Relaxed crystal structures

TlTiTaO6 (P21/c), relaxed in r2SCAN+U:
{"group": "P2_1/n", "cell": {"a": 5.807, "b": 5.13, "c": 14.499, "beta": 89.57}, "sites": [["Tl", "4e", 0.1955, 0.7491, 0.0017], ["Ti", "4e", 0.3174, 0.279, 0.1676], ["Ta", "4e", 0.6604, 0.7709, 0.1693], ["O", "4e", 0.114, 0.4032, 0.0867], ["O", "4e", 0.8742, 0.9016, 0.0838], ["O", "4e", 0.4042, -0.0338, 0.1023], ["O", "4e", 0.5846, 0.4593, 0.0996], ["O", "4e", 0.1277, 0.1071, 0.2576], ["O", "4e", 0.8686, 0.6019, 0.2553]]}

CoTiTaO6 (P42nm), relaxed in r2SCAN+U:
{"group": "P4_2nm", "cell": {"a": 4.574, "c": 8.885}, "sites": [["Co", "2a", 0, 0, 0], ["Ti", "2a", 0, 0, 0.3305], ["Ta", "2a", 0, 0, 0.6666], ["O", "4c", 0.299, 0.299, 0.0004], ["O", "4c", 0.3043, 0.3043, 0.337], ["O", "4c", 0.3085, 0.3085, 0.6645]]}

Hg2Ti3Ta2O13 (C2/c), relaxed in r2SCAN+U:
{"group": "C2/c", "cell": {"a": 38.122, "b": 4.745, "c": 5.554, "beta": 85.06}, "sites": [["Hg", "8f", 0.4647, 0.2374, 0.5515], ["Ti", "4c", 0.25, 0.25, 0], ["Ti", "8f", 0.3146, 0.2614, 0.6781], ["Ta", "8f", 0.3833, 0.2454, 0.3068], ["O", "8f", 0.2691, 0.5606, 0.202], ["O", "8f", 0.2955, 0.9363, 0.4629], ["O", "8f", 0.3337, 0.5612, 0.8664], ["O", "8f", 0.3603, 0.9383, 0.1383], ["O", "8f", 0.3961, 0.5482, 0.5304], ["O", "8f", 0.4275, 0.0837, 0.3494], ["O", "4e", 0, 1.0813, 0.25]]}

Hg4Ti6Ta4O25 (C2), relaxed in r2SCAN+U:
{"group": "C2", "cell": {"a": 37.61, "b": 4.752, "c": 5.528, "beta": 86.66}, "sites": [["Hg", "4c", 0.4624, 0.24, 0.8418], ["Hg", "4c", 0.4731, 0.774, 0.3642], ["Ti", "4c", 0.2487, 0.2129, 0.2469], ["Ti", "4c", 0.3163, 0.2285, 0.9326], ["Ti", "4c", 0.3137, 0.7155, 0.4153], ["Ta", "4c", 0.3832, 0.208, 0.5793], ["Ta", "4c", 0.3871, 0.7197, 0.0838], ["O", "4c", 0.2694, 0.5198, 0.4532], ["O", "4c", 0.2692, 0.3965, 0.9552], ["O", "4c", 0.2959, 0.8929, 0.7213], ["O", "4c", 0.2961, 0.0177, 0.2244], ["O", "4c", 0.3345, 0.5201, 0.1306], ["O", "4c", 0.3344, 0.3922, 0.6338], ["O", "4c", 0.362, 0.8929, 0.4068], ["O", "4c", 0.3615, 0.0193, 0.9125], ["O", "4c", 0.3978, 0.5077, 0.8071], ["O", "4c", 0.3979, 0.4074, 0.3034], ["O", "4c", 0.4278, 0.0382, 0.6388], ["O", "4c", 0.4319, 0.8695, 0.1298], ["O", "2a", 0, 0.9631, 0]]}

Cu2Ti3Ta2O13 (C2/c), relaxed in r2SCAN+U:
{"group": "C2/c", "cell": {"a": 34.305, "b": 4.678, "c": 5.463, "beta": 80.99}, "sites": [["Cu", "8f", 0.4751, 0.2557, 0.5132], ["Ti", "4c", 0.25, 0.25, 0], ["Ti", "8f", 0.3223, 0.2576, 0.6201], ["Ta", "8f", 0.402, 0.235, 0.245], ["O", "8f", 0.2719, 0.5577, 0.1909], ["O", "8f", 0.3008, 0.9422, 0.4417], ["O", "8f", 0.3452, 0.5587, 0.8244], ["O", "8f", 0.3741, 0.9483, 0.077], ["O", "8f", 0.4166, 0.5239, 0.4746], ["O", "8f", 0.4506, 0.0433, 0.252], ["O", "4e", 0, 0.023, 0.25]]}

Hg4Ti6Ta4O25 (P-1), relaxed in r2SCAN+U:
{"group": "P-1", "cell": {"a": 18.932, "b": 9.48, "c": 5.556, "alpha": 90.01, "beta": 86.94, "gamma": 82.79}, "sites": [["Hg", "2i", 0.9257, 0.9021, 0.591], ["Hg", "2i", 0.9257, 0.135, 0.0907], ["Hg", "2i", 0.9431, 0.3644, 0.6283], ["Hg", "2i", 0.9433, 0.6639, 0.1292], ["Ti", "1d", 0.5, 0, 0], ["Ti", "1e", 0.5, 0.5, 0], ["Ti", "2i", 0.5015, 0.247, 0.5037], ["Ti", "2i", 0.6292, 0.962, 0.6674], ["Ti", "2i", 0.6295, 0.475, 0.6623], ["Ti", "2i", 0.6288, 0.2213, 0.1669], ["Ti", "2i", 0.63, 0.7113, 0.1625], ["Ta", "2i", 0.7666, 0.9328, 0.3329], ["Ta", "2i", 0.7734, 0.4272, 0.3387], ["Ta", "2i", 0.7664, 0.1846, 0.8331], ["Ta", "2i", 0.7737, 0.6852, 0.8387], ["O", "2i", 0.5386, 0.1454, 0.2083], ["O", "2i", 0.5385, 0.6457, 0.2044], ["O", "2i", 0.5386, 0.0852, 0.7074], ["O", "2i", 0.5385, 0.5849, 0.7054], ["O", "2i", 0.5912, 0.3226, 0.476], ["O", "2i", 0.5917, 0.8216, 0.4759], ["O", "2i", 0.5913, 0.8815, 0.9753], ["O", "2i", 0.5916, 0.3825, 0.9764], ["O", "2i", 0.6687, 0.115, 0.8896], ["O", "2i", 0.6687, 0.6144, 0.8825], ["O", "2i", 0.6687, 0.0502, 0.3896], ["O", "2i", 0.6686, 0.5514, 0.3824], ["O", "2i", 0.7231, 0.2875, 0.1667], ["O", "2i", 0.7231, 0.7887, 0.1584], ["O", "2i", 0.7233, 0.8504, 0.6668], ["O", "2i", 0.7229, 0.3497, 0.6584], ["O", "2i", 0.797, 0.0771, 0.5587], ["O", "2i", 0.7938, 0.5737, 0.5656], ["O", "2i", 0.7972, 0.0243, 0.0583], ["O", "2i", 0.7937, 0.5289, 0.0657], ["O", "2i", 0.8539, 0.8186, 0.3922], ["O", "2i", 0.8539, 0.2543, 0.8919], ["O", "2i", 0.8649, 0.3353, 0.3855], ["O", "2i", 0.8652, 0.7313, 0.8856], ["O", "2i", 0, 0.9975, 0.75]]}

Pd3Ti2Ta2O12 (C2/m), relaxed in r2SCAN+U:
{"group": "C2/m", "cell": {"a": 10.743, "b": 7.554, "c": 7.551, "beta": 135.38}, "sites": [["Pd", "2b", 0, 0.5, 0], ["Pd", "2c", 0, 0, 0.5], ["Pd", "2d", 0, 0.5, 0.5], ["Ti", "4e", 0.25, 0.25, 0], ["Ta", "4f", 0.25, 0.25, 0.5], ["O", "8j", 0.1841, 0.3025, 0.1838], ["O", "8j", -0.0001, 0.1844, 0.6974], ["O", "4i", 0.304, 0, 0.1172], ["O", "4i", 0.3006, 0, 0.4821]]}

Hg4Ti6Ta4O25 (P-1), relaxed in r2SCANh:
{"group": "P-1", "cell": {"a": 18.875, "b": 9.455, "c": 5.546, "alpha": 90.01, "beta": 86.93, "gamma": 82.8}, "sites": [["Hg", "2i", 0.9253, 0.903, 0.5923], ["Hg", "2i", 0.9253, 0.1344, 0.092], ["Hg", "2i", 0.9426, 0.3641, 0.6306], ["Hg", "2i", 0.9428, 0.6644, 0.1316], ["Ti", "1d", 0.5, 0, 0], ["Ti", "1e", 0.5, 0.5, 0], ["Ti", "2i", 0.5022, 0.2466, 0.5044], ["Ti", "2i", 0.6285, 0.9604, 0.6626], ["Ti", "2i", 0.6288, 0.4752, 0.6574], ["Ti", "2i", 0.6282, 0.2223, 0.1624], ["Ti", "2i", 0.6291, 0.7123, 0.1573], ["Ta", "2i", 0.7661, 0.9327, 0.3352], ["Ta", "2i", 0.7731, 0.4272, 0.3413], ["Ta", "2i", 0.7659, 0.1851, 0.8353], ["Ta", "2i", 0.7735, 0.6854, 0.8414], ["O", "2i", 0.5385, 0.1453, 0.2097], ["O", "2i", 0.5384, 0.6457, 0.2049], ["O", "2i", 0.5386, 0.0854, 0.7086], ["O", "2i", 0.5384, 0.5849, 0.7062], ["O", "2i", 0.5908, 0.323, 0.478], ["O", "2i", 0.5912, 0.8221, 0.4775], ["O", "2i", 0.5908, 0.8813, 0.977], ["O", "2i", 0.5911, 0.3822, 0.9785], ["O", "2i", 0.6681, 0.1156, 0.8929], ["O", "2i", 0.668, 0.6145, 0.885], ["O", "2i", 0.6681, 0.0498, 0.3928], ["O", "2i", 0.668, 0.5518, 0.3849], ["O", "2i", 0.7225, 0.2879, 0.1688], ["O", "2i", 0.7224, 0.7888, 0.1602], ["O", "2i", 0.7226, 0.8504, 0.6689], ["O", "2i", 0.7223, 0.3501, 0.6603], ["O", "2i", 0.7965, 0.0771, 0.5614], ["O", "2i", 0.7935, 0.5739, 0.568], ["O", "2i", 0.7967, 0.0246, 0.061], ["O", "2i", 0.7934, 0.529, 0.068], ["O", "2i", 0.8536, 0.8191, 0.3943], ["O", "2i", 0.8536, 0.2541, 0.894], ["O", "2i", 0.8644, 0.335, 0.3879], ["O", "2i", 0.8648, 0.732, 0.8881], ["O", "2i", 0, 0.9973, 0.75]]}

Hg4Ti6Ta4O25 (P2/c), relaxed in r2SCAN+U:
{"group": "P2/c", "cell": {"a": 37.231, "b": 4.764, "c": 5.526, "beta": 85.08}, "sites": [["Hg", "4g", 0.0361, 0.2623, 0.4519], ["Hg", "4g", 0.4731, 0.2516, 0.618], ["Ti", "4g", 0.1897, 0.2378, 0.3303], ["Ti", "4g", 0.2559, 0.2521, 0.0092], ["Ti", "4g", 0.3212, 0.2508, 0.6547], ["Ta", "4g", 0.1194, 0.2548, 0.7022], ["Ta", "4g", 0.392, 0.2469, 0.3097], ["O", "4g", 0.2364, 0.9379, 0.8061], ["O", "4g", 0.2092, 0.5654, 0.5439], ["O", "4g", 0.1703, 0.9369, 0.1436], ["O", "4g", 0.1428, 0.5637, 0.869], ["O", "4g", 0.1065, 0.9488, 0.4816], ["O", "4g", 0.074, 0.4128, 0.6576], ["O", "4g", 0.2752, 0.5619, 0.2071], ["O", "4g", 0.3022, 0.9389, 0.4732], ["O", "4g", 0.3408, 0.5667, 0.8705], ["O", "4g", 0.3689, 0.932, 0.1456], ["O", "4g", 0.4046, 0.5637, 0.5217], ["O", "4g", 0.438, 0.1095, 0.3607], ["O", "2e", 0, 0.0845, 0.25]]}

Hg4Ti6Ta4O25 (P2), relaxed in r2SCAN+U:
{"group": "P2", "cell": {"a": 17.196, "b": 5.648, "c": 4.979, "beta": 86.54}, "sites": [["Hg", "2e", 0.4238, 0.225, 0.3033], ["Hg", "2e", 0.4395, 0.6849, 0.8538], ["Ti", "1a", 0, 0.1334, 0], ["Ti", "1b", 0, 0.7939, 0.5], ["Ti", "2e", 0.1295, 0.2926, 0.4683], ["Ti", "2e", 0.1296, 0.6354, -0.0266], ["Ta", "2e", 0.2669, 0.1445, -0.0532], ["Ta", "2e", 0.2737, 0.7733, 0.4498], ["O", "2e", 0.0703, 0.3447, 0.1513], ["O", "2e", 0.0703, 0.5862, 0.6526], ["O", "2e", 0.0598, 0.0847, 0.657], ["O", "2e", 0.06, 0.8453, 0.1561], ["O", "2e", 0.202, 0.8334, 0.795], ["O", "2e", 0.1993, 0.0861, 0.2922], ["O", "2e", 0.191, 0.35, 0.7847], ["O", "2e", 0.1923, 0.5762, 0.2878], ["O", "2e", 0.3399, 0.353, 0.0704], ["O", "2e", 0.3517, 0.5909, 0.5722], ["O", "2e", 0.3191, 0.0598, 0.6163], ["O", "2e", 0.3232, 0.8705, 0.117], ["O", "1d", 0.5, 0.0342, 0.5]]}
